Relaxed point defects in YZnAsO (P4/nmm)

Each is one defect in a periodic cell, named by the atoms that it adds and removes. Nearby atoms may have rearranged, and its site needn't be the most stable one. Unless it was free, the lattice is the bulk crystal's, which may come from another functional.

One interstitial Y atom (As16O16Y17Zn16, charge +2, atomic moments summing to 0.7 μB), loosely relaxed in r2SCAN:
65
Lattice="-7.8754 -7.8754 0 7.8754 -7.8754 0 0 -7.8754 8.8793" pbc="T T T"
O -2.964 -12.769 0.029
O -4.9 -10.836 0.033
O -1.009 -10.801 0.024
O 2.976 -10.817 0.033
O -2.944 -8.873 0.045
O 4.913 -8.883 0.029
O 0.985 -8.848 0.015
O -0.983 -6.889 0.036
O 2.961 -6.888 0.017
O -2.943 -4.905 0.047
O 0.985 -4.928 0.015
O -1.008 -2.976 0.025
Y 0.926 -14.762 0.213
Y 0.975 -10.837 1.046
Y 4.954 -6.888 1.033
Y 0.976 -2.941 1.047
Y -2.955 -10.828 1.148
Y 4.922 -10.824 1.148
Y -2.973 -6.889 1.062
Y 0.989 -6.888 1.111
As -0.963 -16.762 2.885
As -4.914 -12.795 2.856
As -0.963 -12.768 2.878
As 2.97 -12.737 2.911
As -4.903 -8.927 2.914
As -0.974 -8.858 2.861
As 2.963 -8.86 2.854
As -0.974 -4.917 2.862
Y 1.08 -14.771 3.024
Zn -4.923 -14.766 4.444
Zn -2.966 -12.787 4.437
Zn 4.968 -12.787 4.449
Zn 4.906 -8.866 4.438
Zn 0.991 -8.849 4.436
Zn 0.989 -4.935 4.44
Zn -4.919 -10.899 4.508
Zn 6.888 -10.867 4.488
Zn -0.989 -10.784 4.487
Zn 2.956 -10.765 4.496
Zn -2.907 -8.865 4.451
Zn -0.962 -6.889 4.459
Zn 0.981 -16.992 4.636
Zn -1.208 -14.761 4.596
Zn 0.975 -12.544 4.626
Zn 3.178 -14.769 4.685
As 0.957 -14.765 5.96
As 1.002 -6.893 6.032
As 0.985 -18.784 6.147
As -3.019 -14.763 6.111
As 5.009 -14.762 6.122
As -2.957 -10.833 6.063
As 0.987 -10.751 6.142
As 4.916 -10.817 6.06
Y -1.11 -20.536 7.687
Y -4.809 -16.837 7.723
Y -4.807 -12.691 7.723
Y -1.108 -8.992 7.688
Y -0.989 -16.721 7.84
Y 2.958 -16.738 7.841
Y -0.988 -12.806 7.84
Y 2.957 -12.79 7.84
O 6.739 -14.764 8.58
O 0.973 -20.546 8.659
O -4.817 -14.764 8.696
O 0.973 -8.981 8.663

One interstitial Zn atom (As16O16Y16Zn17, charge +2), loosely relaxed in r2SCAN:
65
Lattice="-7.8754 -7.8754 0 7.8754 -7.8754 0 0 -7.8754 8.8793" pbc="T T T"
O -2.949 -12.784 -0.001
O -4.909 -10.822 -0.001
O -0.994 -10.832 0.007
O 2.967 -10.83 0.003
O -2.956 -8.868 0.006
O 4.928 -8.869 0
O -2.954 -4.909 0.005
O -0.994 -2.946 0.004
Y 0.982 -14.764 0.724
Y 0.985 -10.832 1.043
Y -2.961 -6.888 1.047
Y 4.93 -6.889 1.042
Y 0.986 -2.945 1.04
Y -2.954 -10.827 1.074
Y 4.922 -10.827 1.075
Y 0.985 -6.888 1.067
As -4.899 -12.766 2.798
As -0.993 -8.882 2.802
As 2.975 -8.884 2.802
As -0.988 -4.893 2.798
As -0.9 -16.64 2.898
As -0.908 -12.893 2.892
As 2.884 -12.877 2.891
As -5.006 -8.775 2.897
Zn 0.979 -14.784 3.482
Zn -2.981 -12.807 4.407
Zn 4.957 -12.801 4.395
Zn -4.935 -10.846 4.436
Zn -0.973 -10.811 4.423
Zn 2.947 -10.81 4.432
Zn 6.911 -10.845 4.428
Zn -2.929 -8.846 4.395
Zn 0.99 -8.847 4.387
Zn 4.902 -8.84 4.406
Zn -0.959 -6.889 4.39
Zn 2.93 -6.889 4.385
Zn 0.992 -4.937 4.381
Zn 0.988 -12.616 4.643
Zn 0.988 -16.926 4.67
Zn -1.176 -14.757 4.692
Zn 3.141 -14.755 4.674
As -2.952 -10.827 5.985
As 4.928 -10.82 5.986
As 0.988 -6.892 5.979
As 0.984 -18.803 6.104
As -3.076 -14.764 6.099
As 0.987 -14.767 6.127
As 5.036 -14.763 6.086
As 0.983 -10.743 6.093
Y -1.022 -20.63 7.734
Y -4.875 -16.772 7.735
Y -4.875 -12.757 7.739
Y -1.022 -8.899 7.73
Y -0.989 -16.743 7.821
Y 2.967 -16.742 7.818
Y -0.988 -12.787 7.819
Y 2.967 -12.787 7.815
O 0.986 -20.627 8.765
O -4.875 -14.765 8.775
O 6.851 -14.766 8.755
O 0.986 -8.902 8.759
O 0.987 -16.737 8.869
O -0.985 -14.764 8.873
O 2.962 -14.764 8.866
O 0.987 -12.791 8.867

One interstitial Zn atom (As16O16Y16Zn17, charge +1, atomic moments summing to 0.7 μB), relaxed in r2SCAN:
65
Lattice="-7.8754 -7.8754 0 7.8754 -7.8754 0 0 -7.8754 8.8793" pbc="T T T"
O -2.955 -12.785 0.009
O -4.91 -10.828 0.011
O -0.994 -10.827 0.014
O 2.966 -10.828 0.012
O -2.95 -8.869 0.012
O 4.922 -8.87 0.009
O -2.949 -4.91 0.011
O -0.993 -2.953 0.012
Y 0.984 -14.765 0.699
Y -2.957 -10.827 1.098
Y 0.984 -10.837 1.053
Y 4.92 -10.829 1.099
Y -2.959 -6.89 1.052
Y 0.983 -6.89 1.067
Y 4.927 -6.89 1.052
Y 0.984 -2.943 1.052
As -4.906 -12.789 2.815
As -0.985 -8.869 2.817
As 2.969 -8.865 2.816
As -0.986 -4.911 2.817
As -0.955 -16.708 2.898
As -0.962 -12.818 2.89
As 2.942 -12.806 2.888
As -4.943 -8.846 2.894
Zn 0.972 -14.782 3.386
Zn -2.972 -12.779 4.425
Zn 4.952 -12.773 4.422
Zn -4.901 -10.859 4.446
Zn 6.878 -10.851 4.444
Zn -1 -10.802 4.44
Zn 2.98 -10.794 4.444
Zn -2.926 -8.873 4.419
Zn 4.906 -8.866 4.426
Zn 0.99 -8.842 4.401
Zn -0.962 -6.89 4.407
Zn 2.932 -6.889 4.4
Zn 0.991 -4.938 4.395
Zn 0.994 -16.934 4.588
Zn -1.175 -14.754 4.622
Zn 3.14 -14.755 4.596
Zn 0.994 -12.6 4.557
As 0.988 -6.889 6.003
As 0.985 -18.787 6.088
As -3.052 -14.762 6.089
As 0.988 -14.762 6.059
As 5.01 -14.761 6.077
As -2.952 -10.826 6.055
As 0.987 -10.755 6.081
As 4.926 -10.819 6.056
Y -1.029 -20.625 7.74
Y -4.87 -16.78 7.739
Y -4.87 -12.751 7.741
Y -1.029 -8.907 7.737
Y -0.991 -16.747 7.814
Y 2.968 -16.746 7.813
Y -0.99 -12.784 7.813
Y 2.967 -12.785 7.812
O 0.985 -20.613 8.758
O -4.86 -14.766 8.77
O 6.832 -14.767 8.754
O 0.985 -8.918 8.754
O 0.986 -16.738 8.869
O -0.983 -14.765 8.868
O 2.957 -14.766 8.866
O 0.986 -12.794 8.869

O in place of one Y atom (As16O17Y15Zn16, charge -3), loosely relaxed in r2SCAN:
64
Lattice="-7.8754 -7.8754 0 7.8754 -7.8754 0 0 -7.8754 8.8793" pbc="T T T"
O -1.009 -10.819 0.015
O -2.947 -8.873 0.033
O 0.987 -8.865 0.008
O -0.994 -6.888 0.024
O 2.978 -2.98 0.003
Y 0.996 -10.88 1.049
Y 4.975 -10.786 0.985
Y 0.992 -6.883 1.038
Y 4.95 -6.886 1.021
Y 0.987 -2.918 1.023
Y -2.96 -10.836 1.096
Y -3.008 -6.859 1.062
As 3.024 -12.663 2.628
As -1.083 -16.825 2.734
As -4.953 -12.86 2.812
As -1.04 -12.745 2.78
As -4.897 -8.919 2.795
As -0.99 -8.872 2.823
As 2.977 -8.811 2.799
As -0.93 -4.896 2.796
O 1.995 -13.813 3.541
Zn 0.896 -16.833 4.214
Zn -1.076 -14.838 4.206
Zn 4.897 -12.741 4.294
Zn 3.002 -10.848 4.313
Zn -2.97 -12.772 4.384
Zn -4.886 -10.866 4.375
Zn -1.014 -10.835 4.443
Zn -2.966 -8.896 4.407
Zn 0.993 -8.891 4.355
Zn 4.908 -8.896 4.435
Zn -1.016 -6.882 4.36
Zn 0.983 -4.942 4.431
Zn 6.852 -10.845 4.459
Zn 2.94 -6.903 4.463
Zn 0.649 -12.937 4.635
Zn 2.792 -15.132 4.705
As 4.842 -14.675 5.913
As 1.088 -10.916 5.924
As 1.016 -18.705 5.958
As -2.933 -14.752 5.97
As 0.918 -6.95 5.999
As 0.704 -14.995 6.075
As -2.958 -10.827 6.057
As 4.923 -10.816 6.063
Y -0.936 -20.701 7.832
Y -1.008 -16.754 7.829
Y 2.942 -16.751 7.773
Y -4.941 -16.684 7.833
Y -4.96 -12.833 7.82
Y -0.99 -12.818 7.772
Y 2.986 -12.765 7.766
Y -0.901 -8.774 7.805
O 0.991 -20.501 8.712
O -4.744 -14.755 8.716
O 6.725 -14.751 8.727
O 1.004 -9.027 8.718
O 4.908 -16.735 8.804
O 2.946 -14.763 8.81
O -2.911 -12.765 8.846
O 0.991 -12.806 8.816
O -0.979 -10.841 8.796
O 2.99 -18.667 8.86
O 4.893 -12.776 8.874

O in place of one Y atom (As16O17Y15Zn16, charge -5), loosely relaxed in r2SCAN:
64
Lattice="-7.8754 -7.8754 0 7.8754 -7.8754 0 0 -7.8754 8.8793" pbc="T T T"
O 0.989 -8.84 0.039
O -0.967 -6.89 0.042
O 0.987 -4.937 0.037
O -0.976 -10.818 0.09
O -2.89 -8.881 0.085
O 4.883 -8.799 0.061
O 2.9 -6.891 0.092
O 4.874 -4.976 0.087
O -2.887 -4.898 0.077
O -0.975 -2.952 0.064
O -1.091 -14.772 0.511
Y -2.953 -10.865 1.112
Y 1.037 -10.867 1.084
Y 4.934 -10.781 1.09
Y 0.953 -6.887 1.148
Y 1.023 -2.898 1.067
Y -2.942 -6.887 1.153
Y 4.845 -6.897 1.287
As 2.949 -12.666 2.775
As -4.939 -9.018 2.785
As -1.025 -16.837 2.887
As -4.865 -12.725 2.864
As -1.025 -12.715 2.877
As 3.027 -8.951 2.855
As -0.938 -8.783 2.981
As -0.935 -5.013 2.987
Zn 2.667 -14.778 4.037
Zn -4.656 -14.78 4.304
Zn -0.975 -14.774 4.337
Zn 0.966 -16.79 4.408
Zn 0.975 -12.764 4.39
Zn 4.872 -12.831 4.441
Zn -3.001 -8.851 4.443
Zn -0.99 -18.756 4.514
Zn -6.814 -12.851 4.521
Zn -2.902 -12.736 4.534
Zn -0.987 -10.798 4.509
Zn 1.061 -8.833 4.502
Zn -2.902 -16.815 4.551
Zn 3.003 -10.872 4.555
Zn -4.878 -10.809 4.576
Zn -1.032 -6.895 4.835
As 4.279 -14.78 5.796
As 1.516 -6.912 5.946
As -2.795 -14.769 6.047
As 0.893 -14.773 5.98
As 0.991 -18.696 6.082
As 1.002 -10.86 6.066
As 4.959 -10.888 6.158
As -2.911 -10.792 6.154
O 6.828 -14.719 6.781
Y 2.976 -16.695 7.824
Y -0.972 -12.763 7.845
Y 2.98 -12.833 7.833
Y -0.974 -16.771 7.856
Y -4.905 -16.658 7.885
Y -4.91 -12.87 7.89
Y -0.911 -20.927 8.123
Y -0.91 -8.571 8.076
O 1.077 -20.541 8.84
O 1.067 -8.985 8.811
O -4.871 -18.744 8.873
O 3.009 -18.656 8.869
O -4.685 -14.765 8.858

O in place of one Y atom (As16O17Y15Zn16, charge -4, atomic moments summing to 0.6 μB), loosely relaxed in r2SCAN:
64
Lattice="-7.8754 -7.8754 0 7.8754 -7.8754 0 0 -7.8754 8.8793" pbc="T T T"
O -4.892 -10.868 0.021
O 2.983 -10.796 0.022
O -0.971 -6.894 0.033
O -0.995 -10.839 0.079
O -2.897 -8.894 0.09
O 0.957 -8.865 0.083
O 4.869 -8.811 0.06
O 2.879 -6.895 0.14
O 4.871 -4.977 0.058
O -2.896 -4.892 0.091
O 0.958 -4.925 0.085
O -0.995 -2.951 0.084
O -1.087 -14.769 0.394
Y -2.96 -10.883 1.11
Y 0.994 -10.923 1.084
Y 4.914 -10.78 1.113
Y -2.948 -6.893 1.133
Y 0.996 -2.867 1.085
Y 0.93 -6.895 1.168
Y 4.874 -6.894 1.256
As 2.986 -12.645 2.788
As -4.888 -9.012 2.783
As -0.995 -16.834 2.854
As -4.856 -12.741 2.898
As -1.004 -12.703 2.856
As 3.019 -8.923 2.899
As -0.969 -8.762 3.045
As -0.97 -5.028 3.044
Zn 2.714 -14.768 3.909
Zn -0.895 -14.771 4.264
Zn 0.995 -16.815 4.356
Zn -4.62 -14.77 4.367
Zn 0.989 -12.724 4.357
Zn -0.988 -18.736 4.511
Zn -2.862 -16.818 4.528
Zn -6.783 -12.807 4.533
Zn 4.853 -12.843 4.509
Zn -2.87 -12.718 4.533
Zn -0.988 -10.805 4.522
Zn -3.025 -8.819 4.502
Zn 1.089 -8.849 4.539
Zn 3.01 -10.853 4.59
Zn -4.869 -10.806 4.58
Zn -0.791 -6.894 4.766
As 1.045 -14.768 5.894
As 4.194 -14.77 5.904
As -2.672 -14.769 6.021
As 1.518 -6.888 5.99
As 0.988 -18.667 6.074
As 0.99 -10.872 6.079
As 4.962 -10.876 6.163
As -2.92 -10.78 6.164
O 6.61 -14.774 6.639
Y -0.99 -16.787 7.869
Y -4.927 -16.672 7.906
Y 2.934 -16.708 7.876
Y -4.925 -12.867 7.907
Y -0.99 -12.752 7.87
Y 2.935 -12.832 7.877
Y -0.934 -20.927 8.02
Y -0.935 -8.616 8.024
O 1.036 -20.553 8.795
O -4.687 -14.769 8.84
O 1.036 -8.988 8.796

O in place of one Zn atom (As16O17Y16Zn15, charge +2), loosely relaxed in r2SCAN:
64
Lattice="-7.8754 -7.8754 0 7.8754 -7.8754 0 0 -7.8754 8.8793" pbc="T T T"
O 1.006 -12.783 0.031
O -4.919 -10.831 0.026
O -0.98 -10.827 0.032
O 2.957 -10.822 0.022
O -6.87 -8.871 0.032
O -2.968 -8.873 0.041
O -4.917 -6.89 0.002
O 2.958 -6.889 0.027
O -2.968 -4.904 0.04
O -0.981 -2.951 0.032
Y 0.963 -6.889 1.046
Y 0.978 -14.764 1.069
Y -2.945 -10.867 1.079
Y 0.983 -10.79 1.079
Y 4.927 -10.786 1.08
Y -2.94 -6.888 1.069
Y 4.942 -6.889 1.05
Y 0.98 -2.988 1.078
As -0.989 -16.745 2.806
As -0.989 -12.791 2.806
As -0.971 -8.865 2.799
As -0.97 -4.918 2.801
As -4.915 -12.72 2.882
As 2.958 -8.921 2.879
As 2.942 -12.827 2.989
As -4.929 -8.797 3.01
Zn -1.068 -6.893 4.348
Zn 0.906 -16.837 4.433
Zn -2.925 -16.744 4.431
Zn -4.92 -14.764 4.445
Zn -0.904 -14.768 4.36
Zn -2.923 -12.785 4.434
Zn 0.913 -12.692 4.426
Zn 4.978 -12.709 4.404
Zn -0.985 -10.821 4.413
Zn 6.887 -10.836 4.411
Zn -2.885 -8.952 4.413
Zn 0.963 -8.863 4.43
Zn 0.963 -4.916 4.429
O 2.913 -14.773 4.499
Zn -4.922 -10.802 4.617
Zn 2.951 -10.842 4.616
As 4.47 -14.768 5.742
As 1.387 -14.762 5.77
As -2.861 -14.765 6.012
As 0.886 -6.889 6.006
As 0.929 -18.726 6.081
As -2.899 -10.838 6.081
As 0.927 -10.805 6.081
As 4.977 -10.817 6.076
Y -0.929 -20.626 7.813
Y -1.033 -16.777 7.808
Y -4.917 -16.746 7.822
Y 2.957 -16.732 7.803
Y -4.917 -12.784 7.821
Y -1.034 -12.752 7.807
Y 2.958 -12.795 7.803
Y -0.929 -8.903 7.813
O 0.971 -16.712 8.828
O 4.938 -16.713 8.83
O -0.982 -14.764 8.8
O 6.895 -14.765 8.806
O 0.971 -12.815 8.828
O 4.939 -12.814 8.832

O in place of one Zn atom (As16O17Y16Zn15, charge -2), loosely relaxed in r2SCAN:
64
Lattice="-7.8754 -7.8754 0 7.8754 -7.8754 0 0 -7.8754 8.8793" pbc="T T T"
O 1.046 -12.814 0.039
O -0.969 -10.841 0.034
O -6.86 -8.901 0.027
O -2.984 -8.9 0.027
O 0.984 -8.841 0.004
O 4.92 -8.841 0
O 0.976 -4.966 0.037
O 4.933 -4.968 0.034
O -3.02 -4.938 0.034
O -0.947 -14.782 0.067
O -1.023 -6.902 0.068
O 2.955 -6.919 0.082
O -0.99 -2.973 0.053
Y 1.138 -14.803 1.133
Y -2.971 -10.864 1.094
Y 1.011 -10.821 1.067
Y 4.879 -10.819 1.051
Y -3.116 -6.926 1.126
Y 0.942 -6.91 1.126
Y 4.958 -6.914 1.128
Y 1 -2.985 1.104
O 2.949 -14.123 2.376
As -4.921 -9.133 2.812
As -0.934 -16.711 2.858
As -4.919 -12.983 2.894
As -0.924 -12.805 2.862
As 2.954 -12.34 2.876
As -1.03 -8.831 2.856
As -1.04 -4.935 2.864
As 2.955 -9.074 2.987
Zn -0.935 -18.693 4.4
Zn 1.188 -16.59 4.446
Zn -2.907 -12.839 4.441
Zn -1.033 -10.813 4.399
Zn -3.15 -8.718 4.441
Zn 0.942 -4.966 4.441
Zn -2.857 -16.741 4.451
Zn -0.904 -14.755 4.501
Zn 1.086 -12.753 4.516
Zn 4.82 -12.754 4.51
Zn -4.923 -10.961 4.477
Zn 0.891 -8.865 4.453
Zn 2.954 -6.995 4.529
Zn -1.071 -6.877 4.508
Zn 2.952 -10.715 4.929
As 0.965 -18.712 6.041
As 1.056 -14.713 6.046
As 4.842 -14.715 6.042
As -2.932 -10.83 6.039
As -2.921 -14.779 6.06
As 5.067 -10.792 6.149
As 0.949 -6.908 6.06
As 0.837 -10.79 6.151
Y -4.924 -12.79 7.732
Y -4.921 -16.814 7.762
Y -1.004 -16.714 7.842
Y 2.952 -16.686 7.758
Y 2.956 -12.881 7.816
Y -0.956 -8.849 7.846
Y -0.952 -20.716 7.855
Y -1.006 -12.839 7.858
O -4.924 -14.829 8.68
O 2.948 -18.667 8.784
O 2.955 -10.907 8.856

O in place of one Zn atom (As16O17Y16Zn15, charge -4), loosely relaxed in r2SCAN:
64
Lattice="-7.8754 -7.8754 0 7.8754 -7.8754 0 0 -7.8754 8.8793" pbc="T T T"
O -1.067 -10.805 0.007
O -3.02 -8.856 0.017
O -4.991 -6.857 0.046
O 2.906 -6.856 0.045
O -3 -4.874 0.007
O 4.839 -4.895 0.029
O -1.06 -2.922 0.048
O -1.039 -14.731 0.1
O -6.961 -8.796 0.066
O 4.858 -8.826 0.089
Y -3.027 -10.818 1.112
Y 0.912 -10.802 1.09
Y 4.817 -10.812 1.114
Y -3.002 -6.856 1.095
Y 0.928 -6.871 1.097
Y 0.925 -2.928 1.095
Y 0.923 -14.693 1.159
Y 4.86 -6.839 1.154
As -1.061 -12.791 2.831
As 2.642 -12.479 2.78
As -5.19 -9.06 2.839
As -0.861 -4.825 2.825
As -1.059 -16.676 2.939
As -4.958 -12.785 2.907
As -0.916 -8.9 2.86
As 2.906 -8.806 2.919
O -3.327 -6.803 3.208
Zn 4.799 -12.814 4.04
Zn 2.684 -14.579 4.1
Zn -3.061 -8.631 4.212
Zn -2.948 -12.773 4.438
Zn -0.888 -10.926 4.446
Zn -4.905 -14.738 4.486
Zn -0.845 -14.588 4.517
Zn -6.901 -12.765 4.507
Zn 6.823 -10.821 4.471
Zn 0.945 -8.847 4.529
Zn 4.866 -8.849 4.485
Zn -1.056 -6.847 4.454
Zn 0.902 -16.748 4.565
Zn 2.691 -10.91 4.592
Zn -4.979 -10.814 4.573
As 1.095 -14.746 6.032
As 4.831 -10.876 5.992
As -2.979 -10.793 6.012
As 0.868 -18.725 6.142
As -2.935 -14.746 6.082
As 1.002 -6.845 6.073
As 5.006 -14.769 6.173
As 0.858 -10.746 6.194
Y 2.905 -12.796 7.75
Y -1.076 -20.682 7.808
Y -5.016 -16.707 7.834
Y -1.036 -16.71 7.813
Y 2.934 -16.664 7.78
Y -4.967 -12.773 7.817
Y -1.023 -12.743 7.787
Y -1.056 -8.805 7.836
O 2.9 -18.651 8.832
O 0.913 -20.65 8.861
O 0.944 -16.7 8.874
O -1.002 -14.733 8.856
O 0.945 -12.781 8.874
O 2.9 -10.822 8.864

As in place of one O atom (As17O15Y16Zn16, charge -1), loosely relaxed in r2SCAN:
64
Lattice="-7.8754 -7.8754 0 7.8754 -7.8754 0 0 -7.8754 8.8793" pbc="T T T"
O 0.891 -12.703 0.008
O -0.978 -10.824 0
O 2.961 -10.761 0.038
O 4.921 -8.852 0.003
As -4.955 -6.888 0.006
O 4.922 -4.929 0.002
O -0.978 -2.955 0.002
O 2.963 -3.019 0.038
Y -2.925 -10.824 1.092
Y 0.966 -10.83 1.09
Y 4.95 -10.831 1.093
Y 1.007 -6.89 1.069
Y 4.894 -6.89 1.086
Y 0.967 -2.949 1.09
Y -2.7 -6.892 1.179
Y 0.701 -14.76 1.25
As 2.959 -12.773 2.783
As -4.92 -8.883 2.78
As -0.96 -8.868 2.838
As -0.965 -4.908 2.838
As -0.996 -16.75 2.853
As -4.913 -12.824 2.876
As -0.998 -12.779 2.853
As 2.96 -8.832 2.878
Zn -0.984 -18.707 4.444
Zn 1.024 -16.736 4.401
Zn 2.962 -14.768 4.354
Zn 1.026 -12.799 4.399
Zn 4.894 -12.802 4.396
Zn 2.962 -10.859 4.416
Zn -4.915 -10.797 4.412
Zn -0.983 -10.823 4.442
Zn -2.98 -8.852 4.39
Zn 0.987 -4.949 4.449
Zn -2.953 -16.7 4.46
Zn -4.925 -14.762 4.536
Zn -1.017 -14.764 4.485
Zn -2.953 -12.828 4.463
Zn 0.989 -8.824 4.455
Zn -0.963 -6.887 4.473
As 0.975 -18.69 6.027
As 1.022 -14.765 5.994
As 4.894 -14.766 6.001
As -2.93 -10.803 6.029
As 0.974 -10.842 6.024
As 4.946 -10.847 6.031
As -2.935 -14.765 6.095
As 0.949 -6.885 6.08
Y -4.904 -16.995 7.663
Y -4.896 -12.534 7.661
Y -0.968 -20.653 7.79
Y -0.971 -16.762 7.775
Y 2.969 -16.712 7.795
Y -0.97 -12.768 7.776
Y 2.969 -12.818 7.794
Y -0.967 -8.878 7.79
O -0.906 -14.765 8.821
O -2.853 -16.824 8.868
O 1.002 -16.727 8.869
O 2.96 -14.765 8.875
O 6.824 -14.766 8.856
O 1.002 -12.803 8.871
O -2.854 -12.703 8.862
O 0.898 -8.957 8.877

As in place of one Y atom (As17O16Y15Zn16, charge -2), loosely relaxed in r2SCAN:
64
Lattice="-7.8754 -7.8754 0 7.8754 -7.8754 0 0 -7.8754 8.8793" pbc="T T T"
O -1.024 -10.808 0.012
O 2.994 -10.795 0.031
O -2.937 -8.898 0.016
O -2.921 -4.884 0.036
O -2.952 -12.842 0.092
O -4.976 -10.829 0.105
O 2.94 -6.927 0.054
O 0.946 -4.937 0.052
As 0.559 -15.14 1.022
Y 0.981 -10.873 1.051
Y -2.96 -10.833 1.119
Y 4.933 -10.812 1.136
Y -2.996 -6.894 1.057
Y 0.948 -6.927 1.097
Y 4.915 -6.932 1.123
Y 0.935 -2.961 1.135
As -0.852 -16.59 2.664
As -0.937 -12.744 2.788
As -4.855 -8.859 2.812
As -4.938 -12.812 2.863
As 2.995 -12.748 2.854
As 3.022 -8.855 2.889
As -0.963 -8.833 2.853
As -0.995 -4.881 2.897
Zn 0.985 -16.729 4.34
Zn -0.94 -14.754 4.362
Zn 2.954 -14.76 4.391
Zn -2.905 -12.819 4.357
Zn 1.009 -12.791 4.39
Zn -4.933 -10.807 4.411
Zn -0.996 -10.824 4.436
Zn -2.949 -8.879 4.432
Zn 1.016 -8.851 4.433
Zn -4.881 -14.774 4.495
Zn -6.904 -12.782 4.468
Zn 4.897 -12.777 4.496
Zn 2.987 -10.83 4.502
Zn 6.711 -10.75 4.517
Zn 5.033 -9.008 4.475
Zn -0.978 -6.878 4.467
As 0.93 -18.636 5.975
As -2.856 -14.802 5.971
As 1.013 -14.757 6.015
As 4.916 -14.815 6.047
As -2.984 -10.879 6.031
As 0.936 -10.827 6.046
As 0.993 -6.897 6.048
As 4.729 -10.997 6.287
Y -1.045 -8.934 7.685
Y -0.99 -20.619 7.782
Y -1.008 -16.757 7.767
Y -4.888 -16.742 7.815
Y 2.943 -16.749 7.807
Y -4.938 -12.823 7.828
Y -0.998 -12.814 7.808
Y 2.951 -12.8 7.887
O 0.965 -20.467 8.654
O -4.717 -14.783 8.666
O 6.914 -14.803 8.822
O 0.967 -16.747 8.872
O 4.934 -16.731 8.856
O -0.996 -14.785 8.875
O -0.982 -10.82 8.866
O 0.93 -8.831 8.854

As in place of one Y atom (As17O16Y15Zn16, charge -4), loosely relaxed in r2SCAN:
64
Lattice="-7.8754 -7.8754 0 7.8754 -7.8754 0 0 -7.8754 8.8793" pbc="T T T"
O 0.951 -8.859 0.023
O -2.919 -4.88 0.049
O 0.955 -4.922 0.03
O -1.02 -2.98 0.002
O -2.919 -12.828 0.082
O -4.882 -10.873 0.135
O 2.989 -10.785 0.134
O -2.919 -8.9 0.055
O 4.957 -8.829 0.082
O 2.956 -6.889 0.089
Y 0.961 -10.881 1.053
Y -3.01 -6.889 1.055
Y 0.949 -6.892 1.094
Y 4.979 -6.887 1.142
Y 0.967 -2.9 1.054
As 0.433 -14.74 1.237
Y -2.914 -10.845 1.179
Y 4.961 -10.814 1.179
As -0.744 -16.508 2.567
As -0.79 -12.988 2.606
As 3.052 -12.785 2.839
As -4.825 -8.872 2.837
As -4.868 -12.811 2.901
As -0.971 -8.896 2.889
As 2.982 -8.84 2.884
As -0.982 -4.895 2.887
Zn 5.116 -8.905 4.24
Zn 0.992 -16.717 4.326
Zn 0.998 -12.803 4.324
Zn -0.956 -14.753 4.411
Zn 2.964 -14.766 4.419
Zn -6.89 -12.77 4.449
Zn -2.804 -12.705 4.384
Zn -0.97 -6.894 4.442
Zn -4.872 -14.771 4.506
Zn 4.918 -12.782 4.512
Zn -1.185 -10.918 4.507
Zn -4.902 -10.813 4.458
Zn 2.998 -10.832 4.457
Zn 6.652 -10.74 4.506
Zn -2.953 -8.893 4.493
Zn 0.988 -8.889 4.474
As 0.873 -18.611 5.938
As -2.865 -14.782 5.982
As 1.019 -14.761 6.027
As 0.89 -10.919 5.953
As 0.993 -6.884 6.032
As 4.938 -14.779 6.061
As 4.707 -10.971 6.264
As -3.169 -10.692 6.261
Y -1.005 -20.598 7.722
Y -0.992 -8.929 7.735
Y -4.896 -16.752 7.823
Y -1.018 -16.742 7.78
Y -4.901 -12.782 7.825
Y -1.013 -12.789 7.782
Y 2.982 -16.743 7.898
Y 2.984 -12.787 7.892
O 0.974 -20.41 8.555
O -4.691 -14.766 8.618
O 0.982 -9.124 8.559
O 6.938 -14.76 8.759
O -1.022 -18.678 8.877
O -0.995 -14.767 8.875

As in place of one Y atom (As17O16Y15Zn16, charge -6), loosely relaxed in r2SCAN:
64
Lattice="-7.8754 -7.8754 0 7.8754 -7.8754 0 0 -7.8754 8.8793" pbc="T T T"
O -2.913 -12.821 0.055
O 4.947 -8.85 0.076
O -2.9 -4.862 0.07
O 2.994 -10.793 0.15
O -2.907 -8.879 0.184
O -4.921 -10.889 0.297
Y 0.945 -6.903 0.945
Y 0.94 -10.892 1.017
Y 4.965 -6.903 1.109
Y -2.9 -6.848 1.114
Y 0.892 -3.002 1.093
Y -2.891 -10.872 1.232
Y 4.966 -10.825 1.235
As 0.347 -14.876 1.25
As -0.697 -13.063 2.532
As -0.66 -5.193 2.613
As -0.909 -16.63 2.701
As -4.88 -12.89 2.829
As -4.836 -8.866 2.835
As 3.111 -12.783 2.858
As -0.974 -8.954 2.892
As 3.029 -8.858 2.917
Zn -2.714 -12.84 4.049
Zn 5.288 -12.641 4.212
Zn 0.993 -16.767 4.301
Zn 0.995 -12.822 4.338
Zn 3.002 -14.733 4.416
Zn -4.836 -10.887 4.352
Zn 1.008 -8.922 4.437
Zn -0.922 -6.918 4.415
Zn -0.985 -14.844 4.475
Zn -4.907 -14.749 4.503
Zn -6.942 -12.753 4.489
Zn -1.323 -10.948 4.505
Zn 3.046 -10.905 4.478
Zn -2.96 -8.823 4.514
Zn -2.884 -16.759 4.6
Zn -1.403 -18.619 4.973
As 0.896 -18.617 5.933
As 0.776 -10.924 5.91
As 1.029 -14.787 5.988
As -2.925 -14.573 6.003
As 4.971 -14.64 5.99
As 1.007 -6.923 6.052
As -3.233 -10.638 6.242
As 4.413 -10.646 6.473
Y -1.021 -20.586 7.654
Y -1.107 -16.772 7.736
Y -1.048 -12.771 7.714
Y -1.03 -8.963 7.71
Y 2.979 -16.773 7.867
Y -4.885 -12.785 7.856
Y 2.998 -12.721 7.884
Y -4.946 -16.703 8.085
O 0.957 -20.419 8.533
O 0.89 -9.159 8.644
O -1.002 -14.779 8.735
O 6.912 -14.78 8.724
O 0.934 -16.782 8.837
O -4.67 -14.7 8.763
O 0.956 -12.794 8.763
O -1.045 -18.691 8.853
O 2.987 -14.768 8.869
O -1.061 -10.871 8.873
